Relaxed structures from a DFT study of B2H6 adsorbed on amorphous Si3N4 with 4.3 NH2 and 4.3 NH per nm²

They can include metastable forms and reference structures, such as a clean host or a free molecule. Learned potentials proposed many of the starting structures, and made any amorphous part.

A slab (B2H34N46Si31), relaxed in r2SCAN+rVV10 with the first 39 atoms held:
113
Lattice="10.7284 0 0 0.5929 10.8538 0 0 0 30" pbc="T T F"
H 2.188 4.547 5
H 5.754 2.33 5.18
H 10.494 4.261 5.169
H 3.997 7.335 5.398
H 6.981 8.052 5.417
H 3.483 2.948 5.589
H 6.258 10.457 5.727
H 5.228 4.859 5.786
Si 1.007 4.577 5.898
H 1.956 8.568 6.009
H 10.335 1.802 6.179
N 3.734 6.919 6.282
Si 5.192 1.868 6.478
N 3.711 2.662 6.536
N 8.811 6.255 6.483
H 2.967 10.382 6.474
N 5.474 0.144 6.553
H 8.732 0.884 6.606
H 11.187 8.916 6.608
N 0.959 6.191 6.706
Si 7.428 7.49 6.714
N 8.138 0.096 6.828
Si 4.791 5.75 6.882
Si 2.231 7.385 6.867
N 10.335 8.554 7.019
N 1.193 3.546 7.276
Si 10.277 6.88 7.401
N 3.258 10.443 7.433
Si 10.619 2.415 7.501
N 6.178 6.616 7.522
Si 6.697 0.455 7.707
N 6.376 2.136 7.84
Si 2.889 3.427 7.774
Si 9.291 9.658 7.783
Si 8.696 4.95 7.914
N 7.897 8.588 7.904
N 9.094 3.269 7.985
N 3.942 4.813 8.137
N 2.371 7.853 8.543
Si 2.262 0.795 8.616
N 0.54 1.137 8.561
Si 3.486 9.261 8.629
Si 7.496 3.029 8.838
N 9.8 5.964 8.786
N 7.275 4.741 8.893
N 3.075 2.264 9
N 4.98 8.625 8.999
Si 6.639 8.917 9.04
Si 6.424 6.2 9.216
N 7.104 10.531 9.343
N 9.647 10.52 9.315
Si 3.919 5.098 9.822
N 3.427 10.559 9.806
Si 10.527 0.266 9.899
Si 1.965 7.07 10.104
N 7.037 7.589 10.1
N 5.012 6.284 10.247
N 2.294 5.345 10.272
Si 10.035 5.744 10.445
N 7.786 2.458 10.457
Si 8.426 10.338 10.509
Si 3.655 2.45 10.623
N 4.637 3.794 10.597
Si 4.702 7.945 10.616
N 0.968 9.68 10.614
N 10.523 4.108 10.808
N 11.111 7.051 10.764
N 3.035 7.993 11.143
N 4.74 1.269 11.238
N 10.484 1.357 11.268
Si 9.431 2.772 11.27
Si 4.378 10.706 11.261
Si 1.453 4.257 11.382
Si 10.639 8.575 11.424
N 8.964 8.862 11.37
Si 6.448 1.771 11.545
H 5.077 4.039 11.476
N 8.733 6.026 11.518
Si 7.922 7.511 11.544
N 2.228 2.704 11.591
N 5.265 9.279 11.584
Si 2.147 9.367 11.845
N 7.385 0.387 11.896
Si 1.27 1.399 12.229
H 8.575 5.313 12.223
N 2.945 10.835 12.314
H 5.768 9.125 12.451
H 7.858 10.674 12.723
N 6.2 2.824 12.867
N 9.003 3.216 12.897
N 0.86 8.815 12.879
N 1.518 4.97 12.96
N 7.045 7.655 13.035
H 0.974 5.815 13.079
H 6.864 3.522 13.161
H 6.372 6.93 13.252
H 8.519 2.489 13.411
H 5.319 2.849 13.351
H 9.848 3.428 13.419
H 4.812 5.54 13.427
H 0.959 8.166 13.646
H 1.328 4.323 13.715
N 0.781 1.82 13.837
H 7.633 7.804 13.845
H 3.111 6.497 13.988
H 10.713 1.285 14.161
H 4.057 8.276 14.201
B 4.098 5.721 14.366
H 1.529 1.688 14.509
B 3.662 7.344 14.827
H 3.722 4.813 15.033
H 4.684 6.609 15.173
H 2.947 7.487 15.77

A slab (B2H34N46Si31), relaxed in r2SCAN+rVV10 with the first 39 atoms held:
113
Lattice="10.7284 0 0 0.5929 10.8538 0 0 0 30" pbc="T T F"
H 2.188 4.547 5
H 5.754 2.33 5.18
H 10.494 4.261 5.169
H 3.997 7.335 5.398
H 6.981 8.052 5.417
H 3.483 2.948 5.589
H 6.258 10.457 5.727
H 5.228 4.859 5.786
Si 1.007 4.577 5.898
H 1.956 8.568 6.009
H 10.335 1.802 6.179
N 3.734 6.919 6.282
Si 5.192 1.868 6.478
N 3.711 2.662 6.536
N 8.811 6.255 6.483
H 2.967 10.382 6.474
N 5.474 0.144 6.553
H 8.732 0.884 6.606
H 11.187 8.916 6.608
N 0.959 6.191 6.706
Si 7.428 7.49 6.714
N 8.138 0.096 6.828
Si 4.791 5.75 6.882
Si 2.231 7.385 6.867
N 10.335 8.554 7.019
N 1.193 3.546 7.276
Si 10.277 6.88 7.401
N 3.258 10.443 7.433
Si 10.619 2.415 7.501
N 6.178 6.616 7.522
Si 6.697 0.455 7.707
N 6.376 2.136 7.84
Si 2.889 3.427 7.774
Si 9.291 9.658 7.783
Si 8.696 4.95 7.914
N 7.897 8.588 7.904
N 9.094 3.269 7.985
N 3.942 4.813 8.137
N 2.371 7.853 8.543
Si 2.26 0.794 8.616
N 0.537 1.138 8.563
Si 3.486 9.261 8.629
Si 7.497 3.029 8.838
N 9.802 5.96 8.786
N 7.274 4.74 8.892
N 3.076 2.26 8.995
N 4.98 8.627 9.002
Si 6.639 8.915 9.04
Si 6.425 6.2 9.216
N 7.1 10.53 9.342
N 9.642 10.521 9.317
Si 3.918 5.098 9.823
N 3.423 10.558 9.808
Si 10.522 0.272 9.899
Si 1.963 7.066 10.099
N 7.043 7.588 10.098
N 5.013 6.285 10.248
N 2.291 5.345 10.266
Si 10.037 5.74 10.448
N 7.79 2.459 10.459
Si 8.419 10.343 10.51
Si 3.651 2.448 10.62
N 4.63 3.792 10.596
Si 4.699 7.944 10.617
N 0.96 9.686 10.614
N 10.53 4.112 10.827
N 11.108 7.054 10.754
N 3.031 7.993 11.141
N 4.739 1.27 11.239
N 10.476 1.355 11.275
Si 9.435 2.777 11.277
Si 4.377 10.707 11.262
Si 1.468 4.26 11.396
Si 10.634 8.573 11.414
N 8.956 8.869 11.384
Si 6.446 1.782 11.538
H 5.078 4.018 11.479
N 8.727 6.022 11.511
Si 7.919 7.508 11.547
N 2.22 2.691 11.578
N 5.264 9.278 11.586
Si 2.145 9.367 11.833
N 7.377 0.394 11.9
Si 1.268 1.397 12.231
H 8.59 5.327 12.237
N 2.942 10.83 12.318
H 5.733 9.107 12.469
H 7.758 10.65 12.687
N 6.189 2.883 12.821
N 9.01 3.205 12.91
N 0.861 8.797 12.874
N 1.603 4.965 12.96
N 7.038 7.632 13.038
H 1.248 5.9 13.093
H 6.933 3.452 13.193
H 6.436 6.855 13.286
H 8.592 2.443 13.434
H 5.401 2.761 13.436
H 9.85 3.476 13.413
H 0.993 8.089 13.582
H 1.387 4.368 13.746
N 0.792 1.825 13.839
H 7.608 7.871 13.839
H 10.69 1.351 14.173
H 9.737 10.133 14.236
H 1.529 1.661 14.515
H 7.774 10.296 14.787
H 8.509 0.991 15.147
B 8.87 10.679 15.056
H 9.87 8.359 15.271
B 10.139 9.517 15.335
H 11.219 9.894 15.65
H 9.254 10.093 16.151

A slab (B2H34N46Si31), relaxed in r2SCAN+rVV10 with the first 39 atoms held:
113
Lattice="10.7284 0 0 0.5929 10.8538 0 0 0 30" pbc="T T F"
H 2.188 4.547 5
H 5.754 2.33 5.18
H 10.494 4.261 5.169
H 3.997 7.335 5.398
H 6.981 8.052 5.417
H 3.483 2.948 5.589
H 6.258 10.457 5.727
H 5.228 4.859 5.786
Si 1.007 4.577 5.898
H 1.956 8.568 6.009
H 10.335 1.802 6.179
N 3.734 6.919 6.282
Si 5.192 1.868 6.478
N 3.711 2.662 6.536
N 8.811 6.255 6.483
H 2.967 10.382 6.474
N 5.474 0.144 6.553
H 8.732 0.884 6.606
H 11.187 8.916 6.608
N 0.959 6.191 6.706
Si 7.428 7.49 6.714
N 8.138 0.096 6.828
Si 4.791 5.75 6.882
Si 2.231 7.385 6.867
N 10.335 8.554 7.019
N 1.193 3.546 7.276
Si 10.277 6.88 7.401
N 3.258 10.443 7.433
Si 10.619 2.415 7.501
N 6.178 6.616 7.522
Si 6.697 0.455 7.707
N 6.376 2.136 7.84
Si 2.889 3.427 7.774
Si 9.291 9.658 7.783
Si 8.696 4.95 7.914
N 7.897 8.588 7.904
N 9.094 3.269 7.985
N 3.942 4.813 8.137
N 2.371 7.853 8.543
Si 2.262 0.795 8.616
N 0.54 1.137 8.561
Si 3.486 9.261 8.629
Si 7.496 3.029 8.838
N 9.8 5.964 8.786
N 7.275 4.741 8.893
N 3.075 2.264 9
N 4.98 8.625 8.998
Si 6.639 8.917 9.04
Si 6.424 6.2 9.216
N 7.104 10.531 9.343
N 9.648 10.52 9.315
Si 3.918 5.098 9.822
N 3.427 10.559 9.806
Si 10.527 0.266 9.898
Si 1.964 7.069 10.104
N 7.037 7.589 10.101
N 5.012 6.284 10.247
N 2.294 5.345 10.271
Si 10.036 5.744 10.445
N 7.786 2.458 10.457
Si 8.426 10.338 10.509
Si 3.655 2.45 10.623
N 4.636 3.794 10.597
Si 4.702 7.945 10.616
N 0.968 9.681 10.613
N 10.524 4.108 10.808
N 11.111 7.051 10.764
N 3.035 7.993 11.143
N 4.741 1.269 11.238
N 10.484 1.357 11.268
Si 9.431 2.772 11.27
Si 4.378 10.706 11.261
Si 1.454 4.257 11.381
Si 10.64 8.575 11.424
N 8.964 8.862 11.369
Si 6.448 1.771 11.545
H 5.078 4.039 11.475
N 8.733 6.026 11.518
Si 7.923 7.511 11.544
N 2.228 2.704 11.59
N 5.264 9.279 11.583
Si 2.147 9.368 11.844
N 7.385 0.387 11.896
Si 1.27 1.399 12.229
H 8.575 5.313 12.223
N 2.945 10.835 12.314
H 5.773 9.126 12.448
H 7.859 10.675 12.723
N 6.2 2.825 12.865
N 9.003 3.216 12.897
N 0.86 8.815 12.878
N 1.521 4.97 12.959
N 7.047 7.658 13.036
H 0.978 5.816 13.081
H 6.866 3.519 13.163
H 6.375 6.933 13.257
H 8.522 2.487 13.413
H 5.32 2.847 13.353
H 9.848 3.432 13.418
H 4.845 5.523 13.492
H 0.959 8.167 13.646
H 1.332 4.322 13.716
N 0.781 1.82 13.836
H 7.635 7.813 13.844
H 3.13 6.502 13.966
H 10.712 1.286 14.16
H 4.073 8.283 14.176
B 4.098 5.732 14.399
H 1.528 1.687 14.509
B 3.652 7.366 14.806
H 3.691 4.841 15.073
H 4.66 6.636 15.205
H 2.903 7.531 15.717

A slab (B2H34N46Si31), relaxed in r2SCAN+rVV10 with the first 39 atoms held:
113
Lattice="10.7284 0 0 0.5929 10.8538 0 0 0 30" pbc="T T F"
H 2.188 4.547 5
H 5.754 2.33 5.18
H 10.494 4.261 5.169
H 3.997 7.335 5.398
H 6.981 8.052 5.417
H 3.483 2.948 5.589
H 6.258 10.457 5.727
H 5.228 4.859 5.786
Si 1.007 4.577 5.898
H 1.956 8.568 6.009
H 10.335 1.802 6.179
N 3.734 6.919 6.282
Si 5.192 1.868 6.478
N 3.711 2.662 6.536
N 8.811 6.255 6.483
H 2.967 10.382 6.474
N 5.474 0.144 6.553
H 8.732 0.884 6.606
H 11.187 8.916 6.608
N 0.959 6.191 6.706
Si 7.428 7.49 6.714
N 8.138 0.096 6.828
Si 4.791 5.75 6.882
Si 2.231 7.385 6.867
N 10.335 8.554 7.019
N 1.193 3.546 7.276
Si 10.277 6.88 7.401
N 3.258 10.443 7.433
Si 10.619 2.415 7.501
N 6.178 6.616 7.522
Si 6.697 0.455 7.707
N 6.376 2.136 7.84
Si 2.889 3.427 7.774
Si 9.291 9.658 7.783
Si 8.696 4.95 7.914
N 7.897 8.588 7.904
N 9.094 3.269 7.985
N 3.942 4.813 8.137
N 2.371 7.853 8.543
Si 2.261 0.795 8.615
N 0.539 1.137 8.56
Si 3.484 9.26 8.629
Si 7.495 3.03 8.838
N 9.802 5.961 8.788
N 7.274 4.742 8.891
N 3.077 2.261 8.997
N 4.979 8.625 8.996
Si 6.636 8.919 9.036
Si 6.422 6.2 9.216
N 7.101 10.531 9.344
N 9.645 10.521 9.313
Si 3.916 5.097 9.823
N 3.424 10.559 9.808
Si 10.524 0.269 9.896
Si 1.963 7.069 10.1
N 7.028 7.595 10.104
N 5.011 6.282 10.247
N 2.291 5.348 10.265
Si 10.041 5.742 10.45
N 7.786 2.462 10.458
Si 8.425 10.339 10.508
Si 3.651 2.449 10.623
N 4.63 3.793 10.598
Si 4.704 7.943 10.615
N 0.966 9.684 10.61
N 10.531 4.114 10.833
N 11.11 7.057 10.759
N 3.035 7.996 11.138
N 4.741 1.269 11.239
N 10.476 1.355 11.267
Si 9.433 2.776 11.275
Si 4.378 10.708 11.257
Si 1.47 4.264 11.398
Si 10.639 8.578 11.421
N 8.962 8.864 11.369
Si 6.449 1.777 11.542
H 5.075 4.023 11.481
N 8.725 6.022 11.509
Si 7.925 7.51 11.541
N 2.221 2.694 11.58
N 5.245 9.276 11.599
Si 2.146 9.367 11.836
N 7.381 0.388 11.894
Si 1.263 1.402 12.226
H 8.587 5.326 12.234
N 2.944 10.833 12.318
H 5.869 9.138 12.386
H 7.864 10.682 12.727
N 6.191 2.864 12.835
N 9.002 3.201 12.908
N 0.861 8.816 12.875
N 1.62 4.982 12.954
N 7.046 7.664 13.029
H 1.312 5.936 13.066
H 6.914 3.467 13.193
H 6.392 6.934 13.28
H 8.562 2.441 13.415
H 5.383 2.762 13.428
H 9.851 3.428 13.419
H 0.964 8.154 13.629
N 0.768 1.834 13.826
H 1.373 4.413 13.752
H 7.607 7.897 13.838
H 10.721 1.277 14.166
H 4.735 10.312 14.278
H 1.52 1.751 14.499
H 3.84 1.459 14.655
H 6.73 10.566 14.651
B 3.731 0.372 15.13
B 5.716 10.174 15.139
H 2.719 0.01 15.637
H 5.64 9.093 15.628
H 4.712 0.204 16.009

A slab (B2H34N46Si31), relaxed in r2SCAN+rVV10 with the first 39 atoms held:
113
Lattice="10.7284 0 0 0.5929 10.8538 0 0 0 30" pbc="T T F"
H 2.188 4.547 5
H 5.754 2.33 5.18
H 10.494 4.261 5.169
H 3.997 7.335 5.398
H 6.981 8.052 5.417
H 3.483 2.948 5.589
H 6.258 10.457 5.727
H 5.228 4.859 5.786
Si 1.007 4.577 5.898
H 1.956 8.568 6.009
H 10.335 1.802 6.179
N 3.734 6.919 6.282
Si 5.192 1.868 6.478
N 3.711 2.662 6.536
N 8.811 6.255 6.483
H 2.967 10.382 6.474
N 5.474 0.144 6.553
H 8.732 0.884 6.606
H 11.187 8.916 6.608
N 0.959 6.191 6.706
Si 7.428 7.49 6.714
N 8.138 0.096 6.828
Si 4.791 5.75 6.882
Si 2.231 7.385 6.867
N 10.335 8.554 7.019
N 1.193 3.546 7.276
Si 10.277 6.88 7.401
N 3.258 10.443 7.433
Si 10.619 2.415 7.501
N 6.178 6.616 7.522
Si 6.697 0.455 7.707
N 6.376 2.136 7.84
Si 2.889 3.427 7.774
Si 9.291 9.658 7.783
Si 8.696 4.95 7.914
N 7.897 8.588 7.904
N 9.094 3.269 7.985
N 3.942 4.813 8.137
N 2.371 7.853 8.543
Si 2.266 0.795 8.616
N 0.547 1.145 8.563
Si 3.49 9.262 8.632
Si 7.491 3.033 8.843
N 9.802 5.963 8.79
N 7.276 4.746 8.894
N 3.083 2.265 8.998
N 4.982 8.629 9.001
Si 6.638 8.921 9.044
Si 6.426 6.209 9.219
N 7.106 10.534 9.338
N 9.649 10.537 9.304
Si 3.933 5.093 9.818
N 3.428 10.561 9.807
Si 10.529 0.27 9.895
Si 1.97 7.081 10.099
N 7.023 7.6 10.12
N 5.005 6.29 10.224
N 2.311 5.347 10.294
N 7.773 2.471 10.468
Si 10.018 5.759 10.455
Si 8.43 10.344 10.501
Si 3.669 2.446 10.617
N 4.649 3.794 10.607
Si 4.711 7.944 10.627
N 0.973 9.68 10.6
N 10.51 4.118 10.839
N 0.391 7.045 10.772
N 3.034 7.997 11.137
N 4.737 1.262 11.236
N 10.48 1.36 11.266
Si 9.401 2.758 11.296
Si 1.443 4.222 11.302
N 8.981 8.868 11.332
Si 4.373 10.704 11.269
Si 10.645 8.583 11.416
H 5.04 4.071 11.502
N 8.722 6.041 11.53
Si 6.44 1.77 11.56
N 2.222 2.708 11.564
Si 7.923 7.538 11.566
N 5.248 9.28 11.6
Si 2.148 9.372 11.841
N 7.374 0.379 11.886
Si 1.265 1.407 12.228
H 8.585 5.338 12.251
N 2.931 10.845 12.311
H 5.811 9.14 12.436
H 7.889 10.685 12.73
H 1.265 6.019 12.804
N 6.19 2.782 12.913
N 8.989 3.205 12.915
N 0.86 8.82 12.869
N 1.435 5.023 12.966
H 5.356 5.562 12.973
H 6.694 3.635 13.095
N 7.118 7.786 13.065
H 3.599 5.256 13.227
H 5.28 2.8 13.347
H 8.288 2.63 13.369
H 6.41 7.129 13.376
H 9.829 3.124 13.488
H 0.61 4.69 13.465
H 0.952 8.211 13.669
N 0.767 1.906 13.804
H 7.726 8.026 13.837
B 4.587 5.826 13.876
B 2.644 4.847 14.013
H 4.333 6.999 13.964
H 2.866 3.685 14.201
H 0.137 1.256 14.26
H 1.537 2.105 14.432
H 4.864 5.26 14.897
H 2.397 5.499 14.984

A slab (B2H34N46Si31), relaxed in r2SCAN+rVV10 with the first 39 atoms held:
113
Lattice="10.7284 0 0 0.5929 10.8538 0 0 0 30" pbc="T T F"
H 2.188 4.547 5
H 5.754 2.33 5.18
H 10.494 4.261 5.169
H 3.997 7.335 5.398
H 6.981 8.052 5.417
H 3.483 2.948 5.589
H 6.258 10.457 5.727
H 5.228 4.859 5.786
Si 1.007 4.577 5.898
H 1.956 8.568 6.009
H 10.335 1.802 6.179
N 3.734 6.919 6.282
Si 5.192 1.868 6.478
N 3.711 2.662 6.536
N 8.811 6.255 6.483
H 2.967 10.382 6.474
N 5.474 0.144 6.553
H 8.732 0.884 6.606
H 11.187 8.916 6.608
N 0.959 6.191 6.706
Si 7.428 7.49 6.714
N 8.138 0.096 6.828
Si 4.791 5.75 6.882
Si 2.231 7.385 6.867
N 10.335 8.554 7.019
N 1.193 3.546 7.276
Si 10.277 6.88 7.401
N 3.258 10.443 7.433
Si 10.619 2.415 7.501
N 6.178 6.616 7.522
Si 6.697 0.455 7.707
N 6.376 2.136 7.84
Si 2.889 3.427 7.774
Si 9.291 9.658 7.783
Si 8.696 4.95 7.914
N 7.897 8.588 7.904
N 9.094 3.269 7.985
N 3.942 4.813 8.137
N 2.371 7.853 8.543
Si 2.258 0.793 8.615
N 0.536 1.138 8.563
Si 3.487 9.264 8.632
Si 7.494 3.03 8.842
N 9.808 5.957 8.79
N 7.276 4.743 8.893
N 3.077 2.258 8.99
N 4.98 8.629 9.003
Si 6.639 8.917 9.043
Si 6.426 6.204 9.217
N 7.102 10.53 9.342
N 9.642 10.518 9.319
Si 3.932 5.098 9.821
N 3.421 10.56 9.808
Si 10.523 0.264 9.902
Si 1.959 7.083 10.101
N 7.045 7.588 10.097
N 5.012 6.292 10.243
N 2.3 5.352 10.267
N 7.786 2.465 10.463
Si 10.024 5.754 10.456
Si 8.418 10.335 10.516
Si 3.675 2.445 10.604
N 4.652 3.79 10.579
Si 4.693 7.949 10.62
N 0.956 9.675 10.614
N 11.11 7.048 10.782
N 10.522 4.122 10.863
N 3.026 8.002 11.138
N 4.743 1.264 11.23
N 10.489 1.359 11.269
Si 9.415 2.755 11.295
Si 1.463 4.228 11.303
Si 4.372 10.709 11.267
Si 10.629 8.579 11.44
N 8.951 8.859 11.386
H 5.069 4.013 11.481
N 8.723 6.024 11.526
Si 6.443 1.78 11.557
N 2.235 2.71 11.555
Si 7.903 7.507 11.559
N 5.257 9.28 11.589
Si 2.138 9.375 11.846
N 7.379 0.39 11.898
Si 1.278 1.416 12.233
H 8.569 5.312 12.233
N 2.933 10.843 12.312
H 5.732 9.116 12.471
H 3.783 5.629 12.737
H 7.872 10.689 12.735
N 6.175 2.868 12.837
N 8.99 3.184 12.92
H 1.091 5.923 12.892
N 0.858 8.82 12.883
N 1.556 5.016 12.961
N 7.002 7.62 13.032
H 6.86 3.527 13.167
H 6.328 6.891 13.238
H 8.425 2.486 13.392
H 5.387 2.757 13.462
H 9.847 3.25 13.465
H 1.026 4.457 13.633
B 3.013 5.262 13.585
H 3.472 4.065 13.708
H 0.96 8.21 13.68
N 0.81 1.952 13.802
H 7.551 7.794 13.863
H 0.138 1.358 14.272
H 1.602 2.101 14.423
H 3.697 2.476 14.509
H 2.946 5.984 14.533
B 3.517 3.602 14.942
H 2.479 3.713 15.541
H 4.481 4.084 15.47

A slab (B2H34N46Si31), relaxed in r2SCAN+rVV10 with the first 39 atoms held:
113
Lattice="10.7284 0 0 0.5929 10.8538 0 0 0 30" pbc="T T F"
H 2.188 4.547 5
H 5.754 2.33 5.18
H 10.494 4.261 5.169
H 3.997 7.335 5.398
H 6.981 8.052 5.417
H 3.483 2.948 5.589
H 6.258 10.457 5.727
H 5.228 4.859 5.786
Si 1.007 4.577 5.898
H 1.956 8.568 6.009
H 10.335 1.802 6.179
N 3.734 6.919 6.282
Si 5.192 1.868 6.478
N 3.711 2.662 6.536
N 8.811 6.255 6.483
H 2.967 10.382 6.474
N 5.474 0.144 6.553
H 8.732 0.884 6.606
H 11.187 8.916 6.608
N 0.959 6.191 6.706
Si 7.428 7.49 6.714
N 8.138 0.096 6.828
Si 4.791 5.75 6.882
Si 2.231 7.385 6.867
N 10.335 8.554 7.019
N 1.193 3.546 7.276
Si 10.277 6.88 7.401
N 3.258 10.443 7.433
Si 10.619 2.415 7.501
N 6.178 6.616 7.522
Si 6.697 0.455 7.707
N 6.376 2.136 7.84
Si 2.889 3.427 7.774
Si 9.291 9.658 7.783
Si 8.696 4.95 7.914
N 7.897 8.588 7.904
N 9.094 3.269 7.985
N 3.942 4.813 8.137
N 2.371 7.853 8.543
Si 2.258 0.792 8.614
N 0.537 1.14 8.566
Si 3.487 9.263 8.633
Si 7.494 3.031 8.843
N 9.81 5.955 8.793
N 7.275 4.744 8.892
N 3.081 2.256 8.986
N 4.979 8.626 9.003
Si 6.638 8.917 9.044
Si 6.427 6.206 9.219
N 7.101 10.531 9.342
N 9.642 10.52 9.318
Si 3.934 5.099 9.819
N 3.423 10.562 9.807
Si 10.523 0.264 9.903
Si 1.959 7.088 10.1
N 7.042 7.59 10.101
N 5.013 6.29 10.248
N 2.307 5.354 10.277
N 7.786 2.469 10.466
Si 10.025 5.76 10.462
Si 8.419 10.335 10.515
Si 3.676 2.443 10.597
N 4.66 3.785 10.568
Si 4.693 7.949 10.623
N 0.96 9.677 10.615
N 11.112 7.053 10.781
N 10.526 4.131 10.884
N 3.025 8.004 11.134
N 4.74 1.264 11.232
N 10.486 1.362 11.272
Si 9.413 2.759 11.303
Si 1.47 4.232 11.31
Si 4.37 10.707 11.267
Si 10.628 8.584 11.443
N 8.951 8.861 11.38
N 2.233 2.706 11.542
H 5.058 4.033 11.468
N 8.717 6.028 11.526
Si 6.441 1.776 11.556
Si 7.899 7.513 11.565
N 5.256 9.282 11.589
N 7.38 0.391 11.896
Si 2.136 9.372 11.857
Si 1.278 1.416 12.222
H 8.581 5.326 12.246
N 2.932 10.846 12.313
H 5.728 9.118 12.474
H 7.87 10.688 12.732
N 6.177 2.827 12.873
N 8.979 3.186 12.925
H 3.927 5.231 12.907
H 1.402 6.01 12.874
N 0.848 8.83 12.886
N 1.622 5.016 12.976
N 7.011 7.647 13.039
H 6.801 3.568 13.147
H 5.276 2.871 13.324
H 6.277 6.987 13.271
H 8.386 2.508 13.393
H 9.829 3.235 13.481
H 0.925 4.618 13.604
B 3.061 4.877 13.651
H 0.966 8.233 13.691
N 0.823 1.96 13.8
H 3.049 7.343 13.857
H 7.555 7.833 13.87
H 3.207 3.755 14.075
H 0.172 1.346 14.278
H 1.625 2.095 14.406
H 2.977 5.443 14.804
B 3.35 6.716 14.836
H 4.531 6.686 15.074
H 2.642 6.925 15.795
